Relaxed structures: Zr4P2Se3S

A uniaxial stress strained Zr4P2Se3S along [100]. Positive strain is tensile. Indices refer to the conventional cell of the ordered crystal (Pm). On the hexagonal axes of the simpler crystal in which Se and S aren't told apart, [100] is of the type <10-10>. The atoms and the rest of the lattice relaxed, so that the only stress is the imposed one.

Zr4P2Se3S (Pm), relaxed in HSE06+D3(BJ):
{"group": "Pm", "cell": {"a": 6.326, "b": 3.652, "c": 9.152, "beta": 103.28}, "sites": [["P", "1a", 0, 0, 0.9994], ["P", "1b", 0.4989, 0.5, 0.9972], ["S", "1b", 0.7214, 0.5, 0.6643], ["Se", "1a", 0.2164, 0, 0.6472], ["Se", "1a", 0.7823, 0, 0.3509], ["Se", "1b", 0.2839, 0.5, 0.3496], ["Zr", "1a", 0.3899, 0, 0.1682], ["Zr", "1a", 0.6127, 0, 0.8263], ["Zr", "1b", 0.1057, 0.5, 0.828], ["Zr", "1b", 0.8888, 0.5, 0.1688]]}

Zr4P2Se3S (Pm), -0.75% uniaxial strain along [100], relaxed in r2SCAN+D3(BJ):
{"group": "Pm", "cell": {"a": 6.385, "b": 3.723, "c": 9.417, "beta": 102.8}, "sites": [["P", "1a", 0, 0, 0.9993], ["P", "1b", 0.499, 0.5, 0.9974], ["S", "1b", 0.7246, 0.5, 0.6736], ["Se", "1a", 0.2195, 0, 0.6559], ["Se", "1a", 0.7793, 0, 0.3417], ["Se", "1b", 0.2805, 0.5, 0.3407], ["Zr", "1a", 0.3885, 0, 0.1649], ["Zr", "1a", 0.614, 0, 0.8299], ["Zr", "1b", 0.1071, 0.5, 0.8313], ["Zr", "1b", 0.8876, 0.5, 0.1653]]}

Zr4P2Se3S (Pm), -0.75% uniaxial strain along [100], relaxed in rVV10:
{"group": "Pm", "cell": {"a": 6.455, "b": 3.765, "c": 9.463, "beta": 102.88}, "sites": [["P", "1a", 0, 0, 0.9993], ["P", "1b", 0.4988, 0.5, 0.9972], ["S", "1b", 0.7239, 0.5, 0.6716], ["Se", "1a", 0.2185, 0, 0.6527], ["Se", "1a", 0.7803, 0, 0.3449], ["Se", "1b", 0.2816, 0.5, 0.3436], ["Zr", "1a", 0.3886, 0, 0.165], ["Zr", "1a", 0.6142, 0, 0.8293], ["Zr", "1b", 0.1067, 0.5, 0.8309], ["Zr", "1b", 0.8875, 0.5, 0.1655]]}

Zr4P2Se3S (Pm), -0.75% uniaxial strain along [100], relaxed in HSE06+D3(BJ):
{"group": "Pm", "cell": {"a": 6.279, "b": 3.659, "c": 9.155, "beta": 102.98}, "sites": [["P", "1a", 0.9999, 0, 0.9993], ["P", "1b", 0.4989, 0.5, 0.9972], ["S", "1b", 0.7213, 0.5, 0.6641], ["Se", "1a", 0.2163, 0, 0.6468], ["Se", "1a", 0.7823, 0, 0.3512], ["Se", "1b", 0.2839, 0.5, 0.3499], ["Zr", "1a", 0.39, 0, 0.1683], ["Zr", "1a", 0.6126, 0, 0.8263], ["Zr", "1b", 0.1058, 0.5, 0.8279], ["Zr", "1b", 0.8889, 0.5, 0.1689]]}

Zr4P2Se3S (Pm), -1.5% uniaxial strain along [100], relaxed in r2SCAN+D3(BJ):
{"group": "Pm", "cell": {"a": 6.336, "b": 3.73, "c": 9.42, "beta": 102.49}, "sites": [["P", "1a", 0.9999, 0, 0.9992], ["P", "1b", 0.499, 0.5, 0.9975], ["S", "1b", 0.7246, 0.5, 0.6734], ["Se", "1a", 0.2196, 0, 0.6556], ["Se", "1a", 0.7792, 0, 0.342], ["Se", "1b", 0.2804, 0.5, 0.3409], ["Zr", "1a", 0.3883, 0, 0.1649], ["Zr", "1a", 0.614, 0, 0.8298], ["Zr", "1b", 0.1073, 0.5, 0.8313], ["Zr", "1b", 0.8876, 0.5, 0.1654]]}

Zr4P2Se3S (Pm), -1.5% uniaxial strain along [100], relaxed in rVV10:
{"group": "Pm", "cell": {"a": 6.407, "b": 3.772, "c": 9.468, "beta": 102.57}, "sites": [["P", "1a", 0, 0, 0.9993], ["P", "1b", 0.4989, 0.5, 0.9972], ["S", "1b", 0.7239, 0.5, 0.6714], ["Se", "1a", 0.2185, 0, 0.6524], ["Se", "1a", 0.7802, 0, 0.3451], ["Se", "1b", 0.2815, 0.5, 0.3438], ["Zr", "1a", 0.3885, 0, 0.165], ["Zr", "1a", 0.6141, 0, 0.8293], ["Zr", "1b", 0.1069, 0.5, 0.8309], ["Zr", "1b", 0.8875, 0.5, 0.1656]]}

Zr4P2Se3S (Pm), -1.5% uniaxial strain along [100], relaxed in HSE06+D3(BJ):
{"group": "Pm", "cell": {"a": 6.231, "b": 3.666, "c": 9.157, "beta": 102.66}, "sites": [["P", "1a", 0.9999, 0, 0.9993], ["P", "1b", 0.499, 0.5, 0.9973], ["S", "1b", 0.7213, 0.5, 0.6638], ["Se", "1a", 0.2163, 0, 0.6465], ["Se", "1a", 0.7823, 0, 0.3515], ["Se", "1b", 0.2839, 0.5, 0.3502], ["Zr", "1a", 0.3899, 0, 0.1684], ["Zr", "1a", 0.6124, 0, 0.8262], ["Zr", "1b", 0.1059, 0.5, 0.8279], ["Zr", "1b", 0.889, 0.5, 0.169]]}

Zr4P2Se3S (Pm), -2.25% uniaxial strain along [100], relaxed in r2SCAN+D3(BJ):
{"group": "Pm", "cell": {"a": 6.288, "b": 3.738, "c": 9.421, "beta": 102.14}, "sites": [["P", "1a", 0.9999, 0, 0.9992], ["P", "1b", 0.499, 0.5, 0.9975], ["S", "1b", 0.7249, 0.5, 0.6731], ["Se", "1a", 0.2199, 0, 0.6552], ["Se", "1a", 0.7789, 0, 0.3423], ["Se", "1b", 0.2801, 0.5, 0.3412], ["Zr", "1a", 0.3881, 0, 0.165], ["Zr", "1a", 0.6142, 0, 0.8297], ["Zr", "1b", 0.1077, 0.5, 0.8313], ["Zr", "1b", 0.8874, 0.5, 0.1655]]}

Zr4P2Se3S (Pm), -2.25% uniaxial strain along [100], relaxed in rVV10:
{"group": "Pm", "cell": {"a": 6.358, "b": 3.78, "c": 9.472, "beta": 102.24}, "sites": [["P", "1a", 0.9999, 0, 0.9992], ["P", "1b", 0.4989, 0.5, 0.9973], ["S", "1b", 0.7239, 0.5, 0.6712], ["Se", "1a", 0.2186, 0, 0.6521], ["Se", "1a", 0.7801, 0, 0.3453], ["Se", "1b", 0.2814, 0.5, 0.3441], ["Zr", "1a", 0.3884, 0, 0.165], ["Zr", "1a", 0.614, 0, 0.8292], ["Zr", "1b", 0.1071, 0.5, 0.8309], ["Zr", "1b", 0.8875, 0.5, 0.1656]]}

Zr4P2Se3S (Pm), -2.25% uniaxial strain along [100], relaxed in HSE06+D3(BJ):
{"group": "Pm", "cell": {"a": 6.184, "b": 3.673, "c": 9.158, "beta": 102.35}, "sites": [["P", "1a", 0.9999, 0, 0.9993], ["P", "1b", 0.499, 0.5, 0.9973], ["S", "1b", 0.7212, 0.5, 0.6635], ["Se", "1a", 0.2163, 0, 0.6461], ["Se", "1a", 0.7823, 0, 0.3519], ["Se", "1b", 0.2839, 0.5, 0.3505], ["Zr", "1a", 0.39, 0, 0.1684], ["Zr", "1a", 0.6123, 0, 0.8261], ["Zr", "1b", 0.1059, 0.5, 0.8278], ["Zr", "1b", 0.8891, 0.5, 0.1692]]}

Zr4P2Se3S (Pm), -2.25% uniaxial strain along [100], other dimensions held, relaxed in r2SCAN+D3(BJ):
{"group": "Pm", "cell": {"a": 6.288, "b": 3.716, "c": 9.402, "beta": 102.81}, "sites": [["P", "1a", 0.9999, 0, 0.9992], ["P", "1b", 0.499, 0.5, 0.9975], ["S", "1b", 0.7203, 0.5, 0.6711], ["Se", "1a", 0.2152, 0, 0.6534], ["Se", "1a", 0.7836, 0, 0.3442], ["Se", "1b", 0.2849, 0.5, 0.3432], ["Zr", "1a", 0.3903, 0, 0.1658], ["Zr", "1a", 0.6118, 0, 0.829], ["Zr", "1b", 0.1054, 0.5, 0.8305], ["Zr", "1b", 0.8896, 0.5, 0.1662]]}

Zr4P2Se3S (Pm), -2.25% uniaxial strain along [100], other dimensions held, relaxed in rVV10:
{"group": "Pm", "cell": {"a": 6.358, "b": 3.758, "c": 9.446, "beta": 102.88}, "sites": [["P", "1a", 0.9999, 0, 0.9992], ["P", "1b", 0.4989, 0.5, 0.9973], ["S", "1b", 0.7197, 0.5, 0.6691], ["Se", "1a", 0.2142, 0, 0.6502], ["Se", "1a", 0.7844, 0, 0.3473], ["Se", "1b", 0.2859, 0.5, 0.3462], ["Zr", "1a", 0.3904, 0, 0.1659], ["Zr", "1a", 0.612, 0, 0.8284], ["Zr", "1b", 0.105, 0.5, 0.83], ["Zr", "1b", 0.8895, 0.5, 0.1664]]}

Zr4P2Se3S (Pm), -2.25% uniaxial strain along [100], other dimensions held, relaxed in HSE06+D3(BJ):
{"group": "Pm", "cell": {"a": 6.184, "b": 3.653, "c": 9.142, "beta": 102.99}, "sites": [["P", "1a", 0.9999, 0, 0.9993], ["P", "1b", 0.499, 0.5, 0.9973], ["S", "1b", 0.7171, 0.5, 0.6617], ["Se", "1a", 0.2122, 0, 0.6446], ["Se", "1a", 0.7864, 0, 0.3534], ["Se", "1b", 0.2882, 0.5, 0.3523], ["Zr", "1a", 0.3917, 0, 0.1692], ["Zr", "1a", 0.6105, 0, 0.8254], ["Zr", "1b", 0.1041, 0.5, 0.8271], ["Zr", "1b", 0.891, 0.5, 0.1698]]}
